Relaxed structures from a DFT study of a neutral Sn atom on Si's site in H-covered Si(001)-2×1, strained by −1.5% in its plane

They can include metastable forms, forms that only their symmetry keeps from distorting, and reference structures, such as a clean host or a free molecule. Many lattices were held, and may come from another functional. Learned potentials proposed many of the starting structures, and made any amorphous part.

A slab (48 H, 223 Si and 1 Sn atoms), relaxed in r2SCAN+rVV10 with the first 64 atoms held:
272
Lattice="15.1441 0 0 0 15.1441 0 0 0 32.5" pbc="T T F"
H 1.122 1.893 6
H 2.664 1.893 6
H 4.908 1.893 6
H 6.45 1.893 6
H 8.694 1.893 6
H 10.236 1.893 6
H 12.48 1.893 6
H 14.022 1.893 6
H 1.122 5.679 6
H 2.664 5.679 6
H 4.908 5.679 6
H 6.45 5.679 6
H 8.694 5.679 6
H 10.236 5.679 6
H 12.48 5.679 6
H 14.022 5.679 6
H 1.122 9.465 6
H 2.664 9.465 6
H 4.908 9.465 6
H 6.45 9.465 6
H 8.694 9.465 6
H 10.236 9.465 6
H 12.48 9.465 6
H 14.022 9.465 6
H 1.122 13.251 6
H 2.664 13.251 6
H 4.908 13.251 6
H 6.45 13.251 6
H 8.694 13.251 6
H 10.236 13.251 6
H 12.48 13.251 6
H 14.022 13.251 6
Si 0 1.893 6.98
Si 3.786 1.893 6.98
Si 7.572 1.893 6.98
Si 11.358 1.893 6.98
Si 0 5.679 6.98
Si 3.786 5.679 6.98
Si 7.572 5.679 6.98
Si 11.358 5.679 6.98
Si 0 9.465 6.98
Si 3.786 9.465 6.98
Si 7.572 9.465 6.98
Si 11.358 9.465 6.98
Si 0 13.251 6.98
Si 3.786 13.251 6.98
Si 7.572 13.251 6.98
Si 11.358 13.251 6.98
Si 0 0 8.354
Si 3.786 0 8.354
Si 7.572 0 8.354
Si 11.358 0 8.354
Si 0 3.786 8.354
Si 3.786 3.786 8.354
Si 7.572 3.786 8.354
Si 11.358 3.786 8.354
Si 0 7.572 8.354
Si 3.786 7.572 8.354
Si 7.572 7.572 8.354
Si 11.358 7.572 8.354
Si 0 11.358 8.354
Si 3.786 11.358 8.354
Si 7.572 11.358 8.354
Si 11.358 11.358 8.354
Si 5.679 -0.001 9.727
Si 9.464 0 9.721
Si 1.892 3.785 9.72
Si 5.679 3.786 9.727
Si 9.465 3.786 9.721
Si 13.252 3.785 9.726
Si 1.892 7.572 9.72
Si 5.679 7.573 9.727
Si 9.465 7.573 9.721
Si 13.252 7.572 9.727
Si 1.891 11.362 9.718
Si 5.679 11.359 9.727
Si 9.464 11.359 9.721
Si 13.253 11.361 9.724
Si 1.891 15.14 9.718
Si 13.253 15.14 9.724
Si 1.886 1.887 11.083
Si 5.679 1.892 11.102
Si 9.464 1.892 11.09
Si 13.257 1.887 11.094
Si 1.892 5.679 11.089
Si 5.677 5.679 11.101
Si 9.466 5.679 11.09
Si 13.252 5.678 11.101
Si 1.886 9.471 11.083
Si 5.678 9.466 11.101
Si 9.464 9.466 11.09
Si 13.257 9.47 11.095
Si 1.892 13.251 11.092
Si 5.678 13.251 11.104
Si 9.463 13.251 11.092
Si 13.25 13.251 11.104
Si 0.007 1.89 12.47
Si 3.769 1.881 12.455
Si 7.578 1.893 12.471
Si 11.36 1.882 12.455
Si 0.007 5.678 12.471
Si 3.777 5.679 12.468
Si 7.578 5.679 12.467
Si 11.353 5.679 12.467
Si 0.006 9.466 12.47
Si 3.769 9.477 12.455
Si 7.578 9.465 12.471
Si 11.359 9.476 12.455
Si 0.006 13.25 12.471
Si 3.778 13.251 12.472
Si 7.577 13.251 12.473
Si 11.349 13.251 12.471
Si 3.772 0 13.845
Si 7.58 0.001 13.846
Si 11.345 0 13.844
Si 0.011 3.784 13.844
Si 3.757 3.769 13.82
Si 7.581 3.789 13.843
Si 11.362 3.77 13.821
Si 0.011 7.573 13.844
Si 3.757 7.589 13.82
Si 7.581 7.57 13.842
Si 11.361 7.588 13.821
Si 0.01 11.358 13.846
Si 3.773 11.359 13.845
Si 7.581 11.357 13.846
Si 11.345 11.358 13.844
Si 0.01 15.143 13.845
Si 1.891 -0.001 15.242
Si 5.676 0.001 15.198
Si 9.462 0.001 15.242
Si 1.892 3.785 15.242
Si 5.654 3.763 15.164
Si 9.487 3.764 15.209
Si 13.251 3.783 15.194
Si 1.892 7.572 15.242
Si 5.654 7.596 15.164
Si 9.486 7.594 15.209
Si 13.251 7.573 15.194
Si 1.892 11.358 15.243
Si 5.677 11.357 15.198
Si 9.463 11.357 15.242
Si 13.249 11.358 15.196
Si 13.249 15.142 15.196
Si 5.537 5.68 16.458
Si 9.599 5.679 16.525
Si 1.891 1.892 16.625
Si 5.674 1.894 16.566
Si 9.463 1.895 16.628
Si 13.25 1.891 16.561
Si 1.876 5.679 16.629
Si 13.271 5.678 16.56
Si 1.891 9.465 16.626
Si 5.675 9.464 16.566
Si 9.463 9.464 16.628
Si 13.25 9.465 16.561
Si 1.892 13.251 16.627
Si 5.676 13.252 16.564
Si 9.462 13.251 16.625
Si 13.249 13.25 16.563
Si 3.815 1.89 17.971
Si 7.535 1.859 17.974
Si 11.39 1.89 17.966
Si 15.109 1.892 17.967
Si 3.785 5.679 17.972
Sn 7.534 5.681 17.975
Si 11.426 5.679 17.967
Si 15.111 5.68 17.972
Si 3.815 9.468 17.971
Si 7.535 9.501 17.974
Si 11.389 9.468 17.966
Si 15.109 9.466 17.968
Si 3.817 13.251 17.971
Si 7.536 13.252 17.971
Si 11.387 13.251 17.967
Si 15.109 13.251 17.969
Si 3.831 -0.001 19.348
Si 11.4 -0.001 19.343
Si 15.094 0 19.344
Si 3.833 3.782 19.346
Si 11.399 3.782 19.34
Si 15.094 3.783 19.345
Si 3.834 7.576 19.347
Si 11.399 7.576 19.34
Si 15.095 7.575 19.345
Si 3.83 11.36 19.348
Si 11.399 11.359 19.343
Si 15.094 11.358 19.344
Si 7.52 11.378 19.351
Si 7.52 15.126 19.35
Si 7.517 3.647 19.455
Si 7.517 7.714 19.457
Si 1.889 -0.001 20.625
Si 9.463 0 20.627
Si 1.891 3.782 20.624
Si 1.892 7.574 20.625
Si 1.889 11.358 20.625
Si 9.463 11.359 20.628
Si 9.483 3.761 20.658
Si 9.484 7.598 20.659
Si 13.245 0 20.807
Si 13.245 3.783 20.807
Si 13.244 7.574 20.807
Si 5.673 11.361 20.821
Si 13.245 11.356 20.807
Si 5.673 15.143 20.821
Si 5.65 3.758 20.855
Si 5.65 7.601 20.856
Si 1.893 1.89 21.967
Si 9.485 1.875 21.994
Si 1.89 5.678 21.96
Si 9.458 5.679 21.964
Si 1.893 9.467 21.967
Si 9.484 9.484 21.995
Si 1.886 13.251 21.964
Si 9.462 13.252 21.966
Si 13.246 1.89 22.218
Si 5.676 5.679 22.228
Si 13.244 5.678 22.212
Si 13.245 9.466 22.218
Si 5.671 13.252 22.232
Si 13.242 13.25 22.211
Si 5.66 1.874 22.258
Si 5.66 9.486 22.258
Si 0.098 1.892 23.466
Si 3.665 1.88 23.498
Si 7.677 1.887 23.484
Si 11.268 1.88 23.5
Si 0.096 5.678 23.462
Si 3.676 5.679 23.473
Si 7.673 5.68 23.477
Si 11.251 5.679 23.467
Si 0.098 9.465 23.465
Si 3.665 9.479 23.498
Si 7.676 9.472 23.484
Si 11.268 9.479 23.5
Si 0.089 13.25 23.462
Si 3.669 13.251 23.479
Si 7.674 13.251 23.477
Si 11.252 13.251 23.471
Si 0.681 3.787 24.708
Si 3.08 3.788 24.718
Si 8.266 3.785 24.717
Si 10.666 3.787 24.716
Si 0.681 7.57 24.708
Si 3.08 7.57 24.718
Si 8.266 7.574 24.717
Si 10.666 7.571 24.716
Si 0.668 11.361 24.712
Si 3.064 11.369 24.732
Si 8.27 11.364 24.727
Si 10.67 11.37 24.735
Si 0.668 15.139 24.711
Si 3.064 15.133 24.731
Si 8.27 15.139 24.726
Si 10.67 15.132 24.733
H 0.116 3.788 26.089
H 3.634 3.797 26.103
H 7.711 3.79 26.102
H 11.222 3.803 26.101
H 0.116 7.569 26.088
H 3.633 7.562 26.104
H 7.711 7.569 26.102
H 11.222 7.556 26.101
H 0.094 11.36 26.089
H 3.619 11.376 26.117
H 7.708 11.37 26.109
H 11.227 11.396 26.119
H 0.094 15.139 26.089
H 3.618 15.125 26.116
H 7.708 15.13 26.108
H 11.226 15.107 26.118

A slab (48 H, 223 Si and 1 Sn atoms), relaxed in r2SCAN+rVV10 with the first 64 atoms held:
272
Lattice="15.1441 0 0 0 15.1441 0 0 0 32.5" pbc="T T F"
H 1.122 1.893 6
H 2.664 1.893 6
H 4.908 1.893 6
H 6.45 1.893 6
H 8.694 1.893 6
H 10.236 1.893 6
H 12.48 1.893 6
H 14.022 1.893 6
H 1.122 5.679 6
H 2.664 5.679 6
H 4.908 5.679 6
H 6.45 5.679 6
H 8.694 5.679 6
H 10.236 5.679 6
H 12.48 5.679 6
H 14.022 5.679 6
H 1.122 9.465 6
H 2.664 9.465 6
H 4.908 9.465 6
H 6.45 9.465 6
H 8.694 9.465 6
H 10.236 9.465 6
H 12.48 9.465 6
H 14.022 9.465 6
H 1.122 13.251 6
H 2.664 13.251 6
H 4.908 13.251 6
H 6.45 13.251 6
H 8.694 13.251 6
H 10.236 13.251 6
H 12.48 13.251 6
H 14.022 13.251 6
Si 0 1.893 6.98
Si 3.786 1.893 6.98
Si 7.572 1.893 6.98
Si 11.358 1.893 6.98
Si 0 5.679 6.98
Si 3.786 5.679 6.98
Si 7.572 5.679 6.98
Si 11.358 5.679 6.98
Si 0 9.465 6.98
Si 3.786 9.465 6.98
Si 7.572 9.465 6.98
Si 11.358 9.465 6.98
Si 0 13.251 6.98
Si 3.786 13.251 6.98
Si 7.572 13.251 6.98
Si 11.358 13.251 6.98
Si 0 0 8.354
Si 3.786 0 8.354
Si 7.572 0 8.354
Si 11.358 0 8.354
Si 0 3.786 8.354
Si 3.786 3.786 8.354
Si 7.572 3.786 8.354
Si 11.358 3.786 8.354
Si 0 7.572 8.354
Si 3.786 7.572 8.354
Si 7.572 7.572 8.354
Si 11.358 7.572 8.354
Si 0 11.358 8.354
Si 3.786 11.358 8.354
Si 7.572 11.358 8.354
Si 11.358 11.358 8.354
Si 1.893 0 9.723
Si 5.678 0 9.729
Si 9.466 0 9.723
Si 13.251 -0.001 9.729
Si 1.893 3.787 9.724
Si 5.671 3.773 9.717
Si 9.474 3.772 9.711
Si 13.251 3.786 9.73
Si 1.893 7.572 9.724
Si 5.68 7.572 9.728
Si 9.464 7.572 9.722
Si 13.251 7.572 9.731
Si 1.893 11.357 9.724
Si 5.67 11.372 9.717
Si 9.473 11.372 9.71
Si 13.251 11.356 9.73
Si 1.892 1.893 11.094
Si 5.678 1.89 11.109
Si 9.465 1.89 11.097
Si 13.251 1.892 11.105
Si 1.894 5.679 11.096
Si 5.658 5.66 11.079
Si 9.487 5.66 11.067
Si 13.251 5.679 11.109
Si 1.893 9.465 11.097
Si 5.657 9.484 11.08
Si 9.486 9.484 11.067
Si 13.25 9.464 11.109
Si 1.891 13.251 11.094
Si 5.677 13.254 11.108
Si 9.464 13.254 11.097
Si 13.251 13.251 11.105
Si 7.579 5.545 12.378
Si 7.578 9.599 12.378
Si 0.007 1.892 12.475
Si 3.777 1.892 12.475
Si 7.579 1.873 12.479
Si 11.352 1.891 12.475
Si 0.008 5.679 12.477
Si 3.779 5.678 12.48
Si 11.351 5.677 12.48
Si 0.007 9.464 12.477
Si 3.778 9.467 12.48
Si 11.35 9.466 12.48
Si 0.006 13.25 12.475
Si 3.776 13.252 12.475
Si 7.578 13.27 12.478
Si 11.351 13.252 12.475
Si 0.009 -0.001 13.849
Si 0.012 3.784 13.85
Si 3.772 0 13.85
Si 7.581 -0.001 13.856
Si 11.346 -0.001 13.851
Si 3.772 3.784 13.851
Si 7.584 3.751 13.851
Si 11.35 3.783 13.851
Si 0.012 7.571 13.852
Si 3.737 7.572 13.856
Sn 7.587 7.572 13.863
Si 11.382 7.572 13.857
Si 0.01 11.357 13.85
Si 3.77 11.361 13.851
Si 7.583 11.392 13.851
Si 11.348 11.36 13.851
Si 1.89 -0.001 15.248
Si 5.674 0 15.203
Si 9.466 -0.001 15.25
Si 1.892 3.785 15.249
Si 5.676 3.788 15.2
Si 9.469 3.787 15.247
Si 13.253 3.784 15.203
Si 13.271 7.571 15.207
Si 1.89 11.358 15.25
Si 5.675 11.356 15.2
Si 9.468 11.356 15.247
Si 13.251 11.357 15.203
Si 13.25 15.142 15.202
Si 1.873 7.571 15.255
Si 5.538 7.572 15.313
Si 9.609 7.572 15.362
Si 1.89 1.892 16.632
Si 5.676 1.895 16.567
Si 9.466 1.894 16.633
Si 13.251 1.891 16.568
Si 1.892 5.675 16.637
Si 5.654 5.655 16.606
Si 13.254 5.675 16.571
Si 1.891 9.467 16.637
Si 5.654 9.49 16.606
Si 13.253 9.466 16.572
Si 5.675 13.25 16.567
Si 9.466 13.249 16.633
Si 1.889 13.251 16.632
Si 13.25 13.25 16.569
Si 9.492 5.653 16.671
Si 9.491 9.49 16.671
Si 3.815 1.892 17.975
Si 7.537 1.894 17.972
Si 11.393 1.892 17.976
Si 15.11 1.892 17.976
Si 3.801 5.66 18.003
Si 7.54 5.68 17.978
Si 11.412 5.659 18.003
Si 15.112 5.675 17.979
Si 3.801 9.483 18.003
Si 7.54 9.464 17.978
Si 11.411 9.483 18.003
Si 15.111 9.468 17.98
Si 3.815 13.252 17.975
Si 7.537 13.251 17.971
Si 11.392 13.251 17.976
Si 15.109 13.251 17.976
Si 3.829 0 19.349
Si 7.523 0 19.345
Si 7.525 3.785 19.349
Si 15.096 7.571 19.35
Si 7.524 11.36 19.349
Si 11.406 0 19.35
Si 15.095 0 19.352
Si 3.82 3.771 19.368
Si 11.419 3.771 19.369
Si 15.096 3.782 19.355
Si 3.829 7.572 19.354
Si 7.525 7.572 19.352
Si 11.41 7.571 19.355
Si 3.82 11.373 19.368
Si 11.419 11.372 19.369
Si 15.095 11.361 19.355
Si 1.89 -0.001 20.631
Si 9.463 0 20.624
Si 1.884 3.776 20.643
Si 9.466 3.783 20.627
Si 1.89 7.571 20.631
Si 9.467 7.572 20.627
Si 1.884 11.366 20.643
Si 9.465 11.36 20.628
Si 5.677 0 20.811
Si 13.251 -0.001 20.82
Si 5.678 3.783 20.815
Si 13.26 3.777 20.832
Si 5.677 7.572 20.814
Si 13.254 7.571 20.821
Si 5.678 11.361 20.816
Si 13.259 11.366 20.832
Si 1.886 1.885 21.98
Si 9.463 1.891 21.965
Si 1.889 5.678 21.971
Si 9.465 5.678 21.964
Si 1.889 9.465 21.97
Si 9.465 9.466 21.964
Si 1.886 13.258 21.979
Si 9.463 13.253 21.966
Si 5.678 1.89 22.221
Si 13.255 1.886 22.237
Si 5.677 5.678 22.218
Si 13.253 5.677 22.229
Si 5.677 9.466 22.218
Si 13.253 9.465 22.228
Si 5.678 13.253 22.222
Si 13.256 13.257 22.237
Si 0.104 1.886 23.493
Si 3.684 1.89 23.475
Si 7.673 1.891 23.472
Si 11.252 1.891 23.474
Si 0.103 5.679 23.481
Si 3.683 5.678 23.472
Si 7.673 5.679 23.468
Si 11.253 5.678 23.472
Si 0.104 9.464 23.48
Si 3.682 9.464 23.471
Si 7.673 9.465 23.468
Si 11.253 9.465 23.472
Si 0.104 13.258 23.493
Si 3.684 13.252 23.475
Si 7.673 13.252 23.472
Si 11.252 13.252 23.474
Si 0.702 0 24.739
Si 3.101 -0.001 24.723
Si 8.262 0 24.715
Si 10.66 -0.001 24.716
Si 0.697 3.786 24.721
Si 3.096 3.785 24.715
Si 8.261 3.786 24.71
Si 10.661 3.785 24.713
Si 0.696 7.572 24.721
Si 3.096 7.571 24.714
Si 8.262 7.572 24.709
Si 10.661 7.572 24.712
Si 0.696 11.357 24.721
Si 3.096 11.357 24.714
Si 8.263 11.357 24.71
Si 10.662 11.358 24.713
H 0.149 -0.001 26.125
H 3.669 -0.001 26.102
H 7.701 -0.001 26.098
H 11.22 -0.001 26.099
H 0.143 3.789 26.107
H 3.659 3.788 26.097
H 7.701 3.787 26.093
H 11.218 3.786 26.097
H 0.141 7.572 26.105
H 3.658 7.572 26.096
H 7.702 7.572 26.092
H 11.219 7.572 26.096
H 0.143 11.352 26.106
H 3.658 11.355 26.096
H 7.704 11.355 26.094
H 11.219 11.357 26.097
